Relaxed structures from a DFT study of the coincidence interface of Al3Sc(111) with N-terminated wurtzite AlN(000-1)

They can include metastable forms and reference structures, such as a clean host or a free molecule. Learned potentials proposed many of the starting structures, and made any amorphous part.

A slab (Al133N52Sc27), relaxed in r2SCAN with the first 42 atoms held:
212
Lattice="11.5584 0 0 -5.7792 10.0099 0 0 0 37.8579" pbc="T T F"
N 8.093 0.797 16.115
N -0.288 1.554 16.117
Al 9.463 2.091 16.052
N 9.018 3.924 16.119
N 5.02 0.044 16.174
N 2.839 2.342 16.234
N 5.932 3.157 16.161
N 0.586 4.606 16.169
N 3.678 5.422 16.156
N 6.767 6.238 16.236
N -1.651 6.96 16.175
N 1.432 7.695 16.23
N 4.521 8.515 16.162
N -3.883 9.276 16.174
Al 3.24 0.523 16.77
Al 6.345 1.363 16.767
Al 1.031 2.829 16.795
Al 4.173 3.673 16.777
Al 7.252 4.425 16.789
Al -1.172 5.153 16.773
Al 1.919 5.875 16.775
Al 4.947 6.727 16.771
Al -3.413 7.491 16.77
Al -0.34 8.261 16.766
Al 2.761 9.023 16.781
Al 5.872 9.765 16.771
Al 2.209 4.629 19.349
Al -2.12 7.066 19.318
Al 3.72 7.064 19.345
Al -3.563 9.593 19.312
Al -0.656 9.577 19.314
Al 6.552 2.018 19.387
Al 0.74 2.106 19.415
Sc 3.612 2.074 19.411
Al 5.075 4.538 19.351
Al 7.989 4.525 19.417
Al -0.712 4.599 19.388
Sc 6.587 7.032 19.409
Sc 0.801 7.121 19.414
Al 2.271 9.589 19.413
Al 5.159 9.605 19.382
Sc 9.444 2.069 19.501
Sc 3.236 0.547 6.79
Sc 4.177 3.745 6.763
Sc -0.241 8.153 6.76
Sc 5.782 9.778 6.78
Al 6.374 1.328 6.929
Al 0.989 2.845 6.923
Al 1.89 5.904 6.915
Al 5.041 6.724 6.915
Al -3.422 7.471 6.907
Al 2.765 9.08 6.933
Al 9.495 2.183 6.976
Al 7.318 4.299 6.964
Al -1.324 5.143 6.965
N 3.238 0.548 8.821
N 4.138 3.639 8.811
N -0.321 8.236 8.809
N 5.889 9.799 8.836
N 6.373 1.322 8.897
N 9.461 2.106 8.926
N 0.998 2.867 8.889
N 7.259 4.39 8.912
N -1.228 5.157 8.913
N 1.898 5.929 8.876
N 5.022 6.71 8.875
N -3.439 7.463 8.866
N 2.782 9.038 8.899
Al 5.032 0.032 9.357
Al 8.138 0.818 9.428
Al -0.328 1.588 9.409
Al 2.789 2.361 9.353
Al 5.915 3.117 9.383
Al 0.562 4.659 9.397
Al 3.68 5.436 9.375
Al 6.793 6.19 9.392
Al -1.665 6.96 9.38
Al 1.462 7.729 9.37
Al 4.558 8.5 9.377
Al -3.884 9.261 9.358
Al 9.017 3.882 9.453
N 5.01 0.029 11.268
N -0.323 1.574 11.337
N 2.805 2.344 11.26
N 5.895 3.125 11.291
N 0.573 4.654 11.303
N 3.681 5.423 11.288
N 6.792 6.204 11.295
N -1.653 6.976 11.289
N 1.447 7.73 11.279
N 4.566 8.502 11.287
N -3.876 9.277 11.268
N 8.133 0.815 11.353
N 9.017 3.88 11.372
Al 3.235 0.55 11.809
Al 6.326 1.327 11.809
Al 1.039 2.863 11.813
Al 4.122 3.63 11.823
Al 7.218 4.416 11.826
Al -1.192 5.187 11.823
Al 1.902 5.94 11.822
Al 5.015 6.708 11.822
Al -3.432 7.481 11.823
Al -0.32 8.251 11.825
Al 2.783 8.998 11.814
Al 5.907 9.768 11.812
Al 9.465 2.089 11.882
N 3.232 0.55 13.723
N 6.315 1.33 13.71
N 1.06 2.854 13.717
N 4.128 3.63 13.728
N 7.215 4.439 13.727
N -1.184 5.195 13.721
N 1.901 5.933 13.729
N 5.007 6.714 13.73
N -3.431 7.478 13.733
N -0.318 8.256 13.733
N 2.767 8.984 13.719
N 5.912 9.756 13.711
N 9.465 2.089 13.873
Al 8.044 0.736 14.207
Al -0.213 1.54 14.212
Al 8.994 3.995 14.21
Al 5.002 0.038 14.27
Al 2.827 2.345 14.3
Al 5.904 3.137 14.269
Al 0.585 4.641 14.272
Al 3.679 5.425 14.263
Al 6.772 6.227 14.299
Al -1.649 6.978 14.273
Al 1.441 7.705 14.297
Al 4.55 8.499 14.268
Al -3.87 9.267 14.271
Al 5.106 2.89 21.749
Al 0.766 5.421 21.749
Al 5.129 7.914 21.748
Sc 0.803 0.426 21.804
Al 3.67 0.399 21.764
Sc 6.563 0.37 21.802
Al 9.469 0.397 21.8
Al -0.675 2.927 21.802
Al 2.215 2.926 21.766
Al 7.984 2.888 21.801
Sc -2.144 5.419 21.805
Sc 3.667 5.409 21.803
Al 6.543 5.394 21.765
Al -3.555 7.916 21.765
Al -0.674 7.91 21.764
Al 2.242 7.906 21.765
Sc 6.547 3.735 24.14
Sc 0.777 3.752 24.14
Sc -2.112 8.745 24.148
Sc 3.677 8.739 24.139
Al -0.659 1.239 24.169
Al 2.224 1.241 24.154
Al 5.111 1.229 24.154
Al 7.998 1.229 24.168
Al -2.118 3.747 24.169
Al 3.664 3.743 24.154
Al -3.56 6.242 24.154
Al -0.674 6.247 24.155
Al 2.226 6.244 24.154
Al 5.111 6.239 24.154
Al -4.994 8.749 24.155
Al 0.779 8.743 24.154
Al 0.779 2.076 26.523
Sc 3.664 2.071 26.528
Al 6.553 2.072 26.524
Al -0.665 4.577 26.524
Al 2.228 4.581 26.515
Al 5.103 4.576 26.515
Al 7.997 4.574 26.524
Al -2.113 7.073 26.526
Sc 0.778 7.08 26.528
Al 3.67 7.069 26.514
Sc 6.559 7.075 26.528
Al -3.56 9.582 26.526
Al -0.664 9.581 26.526
Al 2.224 9.576 26.523
Al 5.113 9.576 26.524
Sc 9.446 2.072 26.554
Sc 0.764 0.411 28.847
Sc 6.569 0.411 28.847
Sc -2.112 5.393 28.847
Al 2.252 2.892 28.936
Al 5.081 2.893 28.936
Al 0.781 5.442 28.936
Sc 3.667 5.408 28.878
Al 6.554 5.441 28.936
Al 2.195 7.892 28.936
Al 5.138 7.891 28.936
Al 3.666 0.37 29.019
Al 9.446 0.432 28.957
Al -0.693 2.892 28.957
Al 8.026 2.891 28.957
Al -3.528 7.927 29.019
Al -0.696 7.928 29.019
Sc 0.784 3.743 31.239
Sc 6.55 3.745 31.239
Sc 3.666 8.737 31.239
Al 2.257 1.28 31.272
Al 5.076 1.284 31.272
Al -0.61 6.25 31.272
Al 7.946 6.251 31.272
Al 0.798 8.693 31.272
Al 6.533 8.691 31.272
Al 3.668 3.713 31.425
Al 2.198 6.255 31.426
Al 5.135 6.257 31.426
Al -0.655 1.229 31.454
Al 7.987 1.231 31.454
Al -2.111 3.755 31.455

A slab (Al133N52Sc27, net moment 2.7 μB), relaxed in r2SCAN with the first 42 atoms held:
212
Lattice="11.5584 0 0 -5.7792 10.0099 0 0 0 37.8579" pbc="T T F"
N 8.093 0.797 16.115
N -0.288 1.554 16.117
Al 9.463 2.091 16.052
N 9.018 3.924 16.119
N 5.02 0.044 16.174
N 2.839 2.342 16.234
N 5.932 3.157 16.161
N 0.586 4.606 16.169
N 3.678 5.422 16.156
N 6.767 6.238 16.236
N -1.651 6.96 16.175
N 1.432 7.695 16.23
N 4.521 8.515 16.162
N -3.883 9.276 16.174
Al 3.24 0.523 16.77
Al 6.345 1.363 16.767
Al 1.031 2.829 16.795
Al 4.173 3.673 16.777
Al 7.252 4.425 16.789
Al -1.172 5.153 16.773
Al 1.919 5.875 16.775
Al 4.947 6.727 16.771
Al -3.413 7.491 16.77
Al -0.34 8.261 16.766
Al 2.761 9.023 16.781
Al 5.872 9.765 16.771
Al 2.209 4.629 19.349
Al -2.12 7.066 19.318
Al 3.72 7.064 19.345
Al -3.563 9.593 19.312
Al -0.656 9.577 19.314
Al 6.552 2.018 19.387
Al 0.74 2.106 19.415
Sc 3.612 2.074 19.411
Al 5.075 4.538 19.351
Al 7.989 4.525 19.417
Al -0.712 4.599 19.388
Sc 6.587 7.032 19.409
Sc 0.801 7.121 19.414
Al 2.271 9.589 19.413
Al 5.159 9.605 19.382
Sc 9.444 2.069 19.501
Sc 3.237 0.551 6.764
Sc 4.176 3.741 6.757
Sc -0.247 8.162 6.756
Sc 5.788 9.777 6.774
Al 6.404 1.331 6.929
Al 0.958 2.872 6.922
Al 1.915 5.928 6.923
Al 5.01 6.743 6.923
Al -3.433 7.44 6.905
Al 2.767 9.046 6.941
Al 9.501 2.183 6.981
Al 7.318 4.291 6.968
Al -1.322 5.143 6.969
N 3.237 0.548 8.817
N 4.135 3.638 8.813
N -0.323 8.237 8.812
N 5.89 9.799 8.839
N 6.376 1.322 8.892
N 9.46 2.105 8.931
N 0.995 2.869 8.884
N 7.259 4.39 8.915
N -1.227 5.157 8.918
N 1.898 5.931 8.88
N 5.019 6.71 8.88
N -3.44 7.46 8.86
N 2.783 9.035 8.904
Al 2.788 2.356 9.35
Al 5.027 0.033 9.354
Al 8.139 0.816 9.43
Al -0.327 1.586 9.409
Al 5.913 3.117 9.382
Al 0.562 4.66 9.399
Al 3.68 5.433 9.378
Al 6.791 6.19 9.392
Al -1.665 6.96 9.38
Al 1.458 7.73 9.374
Al 4.559 8.501 9.381
Al -3.881 9.264 9.354
Al 9.017 3.882 9.456
N 5.01 0.031 11.267
N -0.323 1.574 11.338
N 2.803 2.344 11.259
N 5.895 3.124 11.291
N 0.573 4.654 11.304
N 3.68 5.424 11.291
N 6.791 6.205 11.295
N -1.655 6.976 11.29
N 1.446 7.731 11.282
N 4.566 8.502 11.29
N -3.875 9.276 11.266
N 8.133 0.815 11.354
N 9.017 3.88 11.375
Al 3.235 0.55 11.808
Al 6.326 1.327 11.81
Al 1.039 2.863 11.814
Al 4.121 3.629 11.823
Al 7.217 4.416 11.826
Al -1.193 5.188 11.824
Al 1.902 5.94 11.824
Al 5.014 6.708 11.823
Al -3.433 7.481 11.823
Al -0.321 8.252 11.825
Al 2.783 8.997 11.815
Al 5.908 9.768 11.812
Al 9.465 2.088 11.883
N 3.231 0.55 13.723
N 6.315 1.329 13.711
N 1.06 2.853 13.718
N 4.128 3.629 13.728
N 7.215 4.438 13.727
N -1.184 5.195 13.722
N 1.901 5.933 13.73
N 5.007 6.714 13.73
N -3.432 7.478 13.734
N -0.319 8.256 13.734
N 2.767 8.983 13.72
N 5.913 9.756 13.712
N 9.464 2.089 13.874
Al 8.044 0.736 14.207
Al -0.213 1.539 14.212
Al 8.994 3.995 14.21
Al 5.002 0.038 14.27
Al 2.826 2.345 14.299
Al 5.904 3.136 14.269
Al 0.585 4.641 14.272
Al 3.679 5.425 14.263
Al 6.772 6.227 14.299
Al -1.649 6.978 14.273
Al 1.441 7.705 14.296
Al 4.55 8.5 14.268
Al -3.87 9.267 14.271
Al 5.106 2.891 21.749
Al 0.766 5.421 21.749
Al 5.129 7.914 21.748
Sc 0.803 0.426 21.804
Al 3.67 0.399 21.764
Sc 6.563 0.37 21.802
Al 9.469 0.397 21.8
Al -0.675 2.928 21.802
Al 2.215 2.926 21.766
Al 7.984 2.888 21.801
Sc -2.144 5.419 21.805
Sc 3.667 5.409 21.803
Al 6.543 5.393 21.765
Al -3.555 7.916 21.765
Al -0.674 7.91 21.764
Al 2.243 7.906 21.765
Sc 6.547 3.735 24.14
Sc 0.777 3.751 24.14
Sc -2.112 8.745 24.148
Sc 3.677 8.739 24.139
Al -0.658 1.239 24.169
Al 2.223 1.241 24.154
Al 5.111 1.229 24.154
Al 7.998 1.229 24.168
Al -2.118 3.747 24.169
Al 3.664 3.743 24.154
Al -3.56 6.242 24.154
Al -0.674 6.247 24.155
Al 2.226 6.244 24.154
Al 5.111 6.238 24.154
Al -4.994 8.749 24.155
Al 0.779 8.743 24.154
Al 0.779 2.076 26.523
Sc 3.664 2.071 26.528
Al 6.553 2.072 26.524
Al -0.666 4.577 26.524
Al 2.228 4.581 26.514
Al 5.103 4.576 26.514
Al 7.997 4.574 26.524
Al -2.113 7.073 26.526
Sc 0.778 7.08 26.528
Al 3.669 7.069 26.514
Sc 6.559 7.074 26.529
Al -3.56 9.581 26.526
Al -0.664 9.581 26.526
Al 2.225 9.575 26.523
Al 5.113 9.576 26.524
Sc 9.446 2.072 26.554
Sc 0.764 0.411 28.847
Sc 6.569 0.411 28.847
Sc -2.112 5.393 28.848
Al 2.252 2.892 28.936
Al 5.081 2.892 28.936
Al 0.781 5.441 28.936
Sc 3.667 5.408 28.876
Al 6.554 5.44 28.936
Al 2.195 7.892 28.936
Al 5.138 7.891 28.937
Al 3.666 0.369 29.02
Al 9.446 0.432 28.957
Al -0.692 2.892 28.958
Al 8.026 2.891 28.957
Al -3.527 7.927 29.02
Al -0.697 7.928 29.02
Sc 0.786 3.744 31.24
Sc 6.55 3.744 31.239
Sc 3.666 8.736 31.24
Al 2.257 1.281 31.272
Al 5.076 1.283 31.272
Al -0.61 6.25 31.273
Al 7.946 6.251 31.273
Al 0.797 8.693 31.272
Al 6.533 8.691 31.273
Al 3.668 3.712 31.424
Al 2.198 6.255 31.425
Al 5.134 6.256 31.424
Al -0.655 1.229 31.455
Al 7.987 1.23 31.455
Al -2.111 3.755 31.455

A slab (Al124N52Sc24), relaxed in r2SCAN with the first 42 atoms held:
200
Lattice="11.5584 0 0 -5.7792 10.0099 0 0 0 35.5215" pbc="T T F"
N 8.086 0.784 13.928
N -0.298 1.545 13.928
Al 9.453 2.081 13.863
N 9.014 3.914 13.928
N 5.012 0.034 13.985
N 2.833 2.336 14.044
N 5.929 3.147 13.975
N 0.58 4.6 13.975
N 3.674 5.418 13.967
N 6.763 6.23 14.044
N -1.657 6.951 13.985
N 1.425 7.687 14.044
N 4.513 8.506 13.975
N -3.891 9.268 13.985
Al 3.231 0.517 14.579
Al 6.337 1.352 14.581
Al 1.021 2.823 14.599
Al 4.167 3.667 14.585
Al 7.247 4.418 14.599
Al -1.178 5.144 14.581
Al 1.912 5.866 14.585
Al 4.943 6.719 14.585
Al -3.419 7.484 14.579
Al -0.348 8.252 14.579
Al 2.754 9.012 14.599
Al 5.863 9.756 14.581
Al -2.113 7.075 17.125
Al -3.555 9.601 17.125
Al -0.647 9.587 17.125
Al 6.562 2.028 17.196
Al 0.749 2.116 17.225
Sc 3.621 2.08 17.222
Al 5.081 4.545 17.159
Al 7.995 4.535 17.225
Al -0.705 4.611 17.196
Al 2.215 4.636 17.159
Sc 6.591 7.04 17.222
Sc 0.81 7.132 17.222
Al 3.726 7.072 17.159
Al 2.278 9.601 17.225
Al 5.165 9.613 17.196
Sc 9.453 2.081 17.312
N 3.231 0.54 7.059
N 6.346 1.312 7.128
N 1.005 2.844 7.113
N 4.122 3.622 7.059
N 7.237 4.393 7.113
N -1.218 5.156 7.128
N 1.895 5.927 7.059
N 5.005 6.704 7.059
N -3.438 7.472 7.059
N -0.329 8.241 7.059
N 2.779 9.016 7.113
N 5.894 9.785 7.128
Al 5.007 0.026 7.313
N 9.453 2.081 7.311
Al 2.791 2.336 7.305
Al 5.9 3.111 7.315
Al 0.564 4.643 7.315
Al 3.674 5.418 7.306
Al 6.784 6.193 7.305
Al -1.662 6.959 7.313
Al 1.447 7.723 7.305
Al 4.559 8.498 7.315
Al -3.882 9.268 7.313
Al 8.105 0.784 7.355
Al -0.308 1.562 7.355
Al 9.004 3.897 7.355
N 4.996 0.017 9.306
Al 9.453 2.081 9.339
N 2.81 2.33 9.296
N 5.888 3.124 9.309
N 0.58 4.647 9.309
N 3.674 5.418 9.299
N 6.78 6.213 9.296
N -1.664 6.973 9.306
N 1.432 7.71 9.296
N 4.553 8.482 9.309
N -3.868 9.263 9.306
N 8.106 0.783 9.425
N -0.307 1.563 9.425
N 9.003 3.897 9.425
Al 6.314 1.32 9.624
Al 1.039 2.857 9.634
Al 7.209 4.416 9.634
Al -1.194 5.18 9.624
Al 2.773 8.98 9.634
Al 5.903 9.752 9.624
Al 3.231 0.537 9.659
Al 4.118 3.625 9.656
Al 1.899 5.929 9.656
Al 5.005 6.698 9.656
Al -3.436 7.474 9.659
Al -0.331 8.242 9.659
N 3.224 0.54 11.626
N 6.299 1.33 11.595
N 1.057 2.856 11.606
N 4.12 3.625 11.617
N 7.201 4.432 11.606
N -1.178 5.188 11.595
N 1.899 5.927 11.617
N 5.003 6.7 11.617
N -3.436 7.467 11.626
N -0.325 8.246 11.626
N 2.764 8.965 11.606
N 5.901 9.735 11.595
Al 8.072 0.762 11.885
Al -0.272 1.545 11.885
N 9.453 2.081 11.851
Al 9.001 3.936 11.885
Al 5.004 0.033 12.034
Al 2.813 2.338 12.049
Al 5.9 3.128 12.033
Al 0.578 4.635 12.033
Al 3.674 5.418 12.029
Al 6.771 6.212 12.049
Al -1.654 6.958 12.034
Al 1.438 7.703 12.049
Al 4.544 8.491 12.033
Al -3.886 9.261 12.034
Sc 0.811 0.437 19.633
Al 3.681 0.4 19.578
Sc 6.571 0.377 19.633
Al 9.476 0.396 19.613
Al -0.657 2.943 19.613
Al 2.216 2.941 19.58
Al 5.125 2.904 19.562
Al 7.982 2.904 19.613
Sc -2.14 5.429 19.633
Al 0.771 5.418 19.562
Sc 3.674 5.418 19.64
Al 6.548 5.394 19.58
Al -3.543 7.933 19.578
Al -0.675 7.92 19.578
Al 2.258 7.918 19.58
Al 5.126 7.931 19.562
Al -0.647 1.246 21.988
Al 2.227 1.249 21.98
Al 5.124 1.239 21.976
Al 8.001 1.236 21.988
Sc 6.553 3.745 21.971
Al -2.111 3.761 21.988
Sc 0.786 3.76 21.971
Al 3.671 3.757 21.982
Al -3.551 6.248 21.98
Al 5.114 6.246 21.982
Al -0.67 6.252 21.976
Al 2.237 6.251 21.982
Sc 3.683 8.747 21.971
Al -4.99 8.763 21.976
Sc -2.105 8.754 21.969
Al 0.788 8.755 21.98
Al 0.784 2.08 24.347
Sc 3.672 2.082 24.344
Al 6.563 2.077 24.348
Sc 9.453 2.081 24.348
Al -0.663 4.586 24.348
Al 2.231 4.587 24.348
Al 5.115 4.584 24.348
Al 8.009 4.583 24.347
Al -2.106 7.081 24.344
Sc 0.787 7.087 24.344
Al 3.676 7.082 24.348
Sc 6.564 7.083 24.344
Al -3.554 9.591 24.344
Al -0.656 9.59 24.344
Al 2.229 9.589 24.347
Al 5.122 9.59 24.348
Sc 0.784 0.412 26.691
Sc 6.563 0.413 26.691
Sc -2.105 5.418 26.691
Sc 3.674 5.418 26.695
Al 3.673 0.443 26.762
Al 9.453 0.443 26.764
Al -0.686 2.9 26.764
Al 2.254 2.9 26.763
Al 5.093 2.9 26.764
Al 8.034 2.9 26.764
Al 0.785 5.448 26.764
Al 6.564 5.446 26.763
Al -3.576 7.904 26.762
Al -0.634 7.906 26.762
Al 2.204 7.906 26.763
Al 5.145 7.905 26.764
Sc 0.785 3.749 29.047
Sc 6.564 3.75 29.047
Sc -2.105 8.754 29.046
Sc 3.674 8.754 29.047
Al -0.68 1.257 29.214
Al 2.248 1.257 29.214
Al 5.099 1.259 29.213
Al 8.028 1.259 29.214
Al -2.104 3.727 29.214
Al 3.675 3.726 29.217
Al -3.568 6.263 29.214
Al -0.64 6.263 29.213
Al 2.209 6.263 29.217
Al 5.139 6.264 29.217
Al -4.995 8.731 29.213
Al 0.783 8.733 29.214

A slab (Al124N52Sc24, net moment 6.4 μB), relaxed in r2SCAN with the first 42 atoms held:
200
Lattice="11.5584 0 0 -5.7792 10.0099 0 0 0 35.5215" pbc="T T F"
N 8.086 0.784 13.928
N -0.298 1.545 13.928
Al 9.453 2.081 13.863
N 9.014 3.914 13.928
N 5.012 0.034 13.985
N 2.833 2.336 14.044
N 5.929 3.147 13.975
N 0.58 4.6 13.975
N 3.674 5.418 13.967
N 6.763 6.23 14.044
N -1.657 6.951 13.985
N 1.425 7.687 14.044
N 4.513 8.506 13.975
N -3.891 9.268 13.985
Al 3.231 0.517 14.579
Al 6.337 1.352 14.581
Al 1.021 2.823 14.599
Al 4.167 3.667 14.585
Al 7.247 4.418 14.599
Al -1.178 5.144 14.581
Al 1.912 5.866 14.585
Al 4.943 6.719 14.585
Al -3.419 7.484 14.579
Al -0.348 8.252 14.579
Al 2.754 9.012 14.599
Al 5.863 9.756 14.581
Al -2.113 7.075 17.125
Al -3.555 9.601 17.125
Al -0.647 9.587 17.125
Al 6.562 2.028 17.196
Al 0.749 2.116 17.225
Sc 3.621 2.08 17.222
Al 5.081 4.545 17.159
Al 7.995 4.535 17.225
Al -0.705 4.611 17.196
Al 2.215 4.636 17.159
Sc 6.591 7.04 17.222
Sc 0.81 7.132 17.222
Al 3.726 7.072 17.159
Al 2.278 9.601 17.225
Al 5.165 9.613 17.196
Sc 9.453 2.081 17.312
N 3.233 0.542 6.939
N 6.344 1.303 6.947
N 4.118 3.622 6.931
N 1.886 5.918 6.937
N 5.001 6.707 6.897
N -3.439 7.473 6.938
N -0.335 8.24 6.915
N 0.991 2.837 6.988
N 7.231 4.391 6.951
N -1.22 5.162 6.964
N 2.779 9.008 6.955
N 5.888 9.787 7.01
Al 5.063 0.007 7.232
N 9.455 2.081 7.211
Al 0.512 4.596 7.247
Al 3.714 5.464 7.25
Al 6.722 6.208 7.248
Al -1.608 6.944 7.239
Al 4.609 8.48 7.241
Al 8.08 0.824 7.269
Al -0.303 1.553 7.256
Al 2.727 2.354 7.261
Al 5.911 3.045 7.254
Al 9.053 3.901 7.272
Al 1.387 7.736 7.255
Al -3.936 9.287 7.274
N 4.975 0.028 9.206
Al 9.445 2.074 9.23
N 2.837 2.32 9.196
N 5.889 3.156 9.194
N 0.585 4.675 9.214
N 3.651 5.393 9.196
N 6.8 6.207 9.19
N -1.688 6.978 9.21
N 1.458 7.706 9.193
N 4.516 8.486 9.211
N -3.849 9.255 9.211
N 8.096 0.748 9.284
N 8.969 3.907 9.286
N -0.315 1.572 9.363
Al 6.312 1.317 9.581
Al 1.035 2.865 9.582
Al -1.209 5.184 9.589
Al 4.994 6.701 9.6
Al -0.34 8.246 9.604
Al 5.886 9.758 9.57
Al 3.238 0.533 9.692
Al 4.119 3.621 9.685
Al 7.211 4.425 9.686
Al 1.893 5.928 9.688
Al -3.43 7.471 9.692
Al 2.772 8.979 9.692
N 6.302 1.334 11.546
N 5.901 9.729 11.548
N 3.22 0.542 11.614
N 1.063 2.861 11.559
N 4.123 3.624 11.602
N 7.201 4.434 11.599
N -1.189 5.181 11.554
N 1.899 5.932 11.606
N 5.001 6.696 11.565
N -3.442 7.467 11.614
N -0.323 8.244 11.577
N 2.756 8.972 11.605
Al 8.065 0.769 11.943
Al -0.281 1.548 11.855
N 9.44 2.085 11.852
Al 9.003 3.938 11.946
Al 5.008 0.031 12.039
Al 0.571 4.628 12.037
Al 3.676 5.422 12.049
Al -1.651 6.956 12.04
Al 4.549 8.492 12.037
Al 2.803 2.341 12.075
Al 5.903 3.121 12.056
Al 6.762 6.216 12.077
Al 1.429 7.706 12.078
Al -3.898 9.265 12.054
Sc 0.811 0.437 19.631
Al 3.68 0.401 19.576
Sc 6.57 0.377 19.631
Al 9.476 0.398 19.612
Al -0.659 2.942 19.612
Al 2.217 2.94 19.579
Al 5.122 2.903 19.561
Al 7.984 2.903 19.612
Sc -2.14 5.429 19.631
Al 0.771 5.42 19.561
Sc 3.674 5.417 19.635
Al 6.548 5.395 19.578
Al -3.544 7.931 19.576
Al -0.674 7.92 19.576
Al 2.256 7.918 19.578
Al 5.127 7.93 19.56
Al -0.648 1.246 21.986
Al 2.226 1.249 21.977
Al 5.123 1.238 21.974
Al 8.001 1.236 21.986
Sc 6.553 3.745 21.966
Al -2.111 3.761 21.986
Sc 0.785 3.761 21.966
Al 3.67 3.756 21.979
Al -3.551 6.249 21.977
Al 5.114 6.246 21.979
Al -0.67 6.252 21.974
Al 2.237 6.251 21.979
Sc 3.683 8.747 21.966
Al -4.99 8.762 21.974
Sc -2.106 8.754 21.964
Al 0.787 8.755 21.977
Al 0.783 2.08 24.344
Sc 3.671 2.082 24.342
Al 6.563 2.078 24.345
Sc 9.453 2.081 24.346
Al -0.664 4.586 24.345
Al 2.231 4.587 24.345
Al 5.114 4.584 24.345
Al 8.009 4.583 24.344
Al -2.106 7.082 24.341
Sc 0.786 7.087 24.342
Al 3.675 7.083 24.345
Sc 6.563 7.084 24.342
Al -3.554 9.591 24.341
Al -0.657 9.59 24.341
Al 2.229 9.589 24.344
Al 5.122 9.59 24.345
Sc 0.784 0.412 26.689
Sc 6.563 0.413 26.688
Sc -2.105 5.418 26.689
Sc 3.674 5.418 26.692
Al 3.673 0.443 26.76
Al 9.453 0.443 26.762
Al -0.687 2.9 26.762
Al 2.253 2.9 26.761
Al 5.092 2.9 26.762
Al 8.034 2.9 26.762
Al 0.784 5.448 26.762
Al 6.564 5.447 26.761
Al -3.576 7.904 26.76
Al -0.634 7.906 26.76
Al 2.203 7.906 26.761
Al 5.145 7.905 26.762
Sc 0.784 3.749 29.045
Sc 6.563 3.75 29.045
Sc -2.106 8.754 29.043
Sc 3.673 8.754 29.045
Al -0.681 1.258 29.212
Al 2.248 1.257 29.212
Al 5.098 1.258 29.211
Al 8.027 1.259 29.212
Al -2.105 3.726 29.212
Al 3.674 3.726 29.215
Al -3.569 6.263 29.212
Al -0.641 6.263 29.211
Al 2.208 6.264 29.215
Al 5.138 6.264 29.215
Al -4.996 8.731 29.211
Al 0.783 8.732 29.211
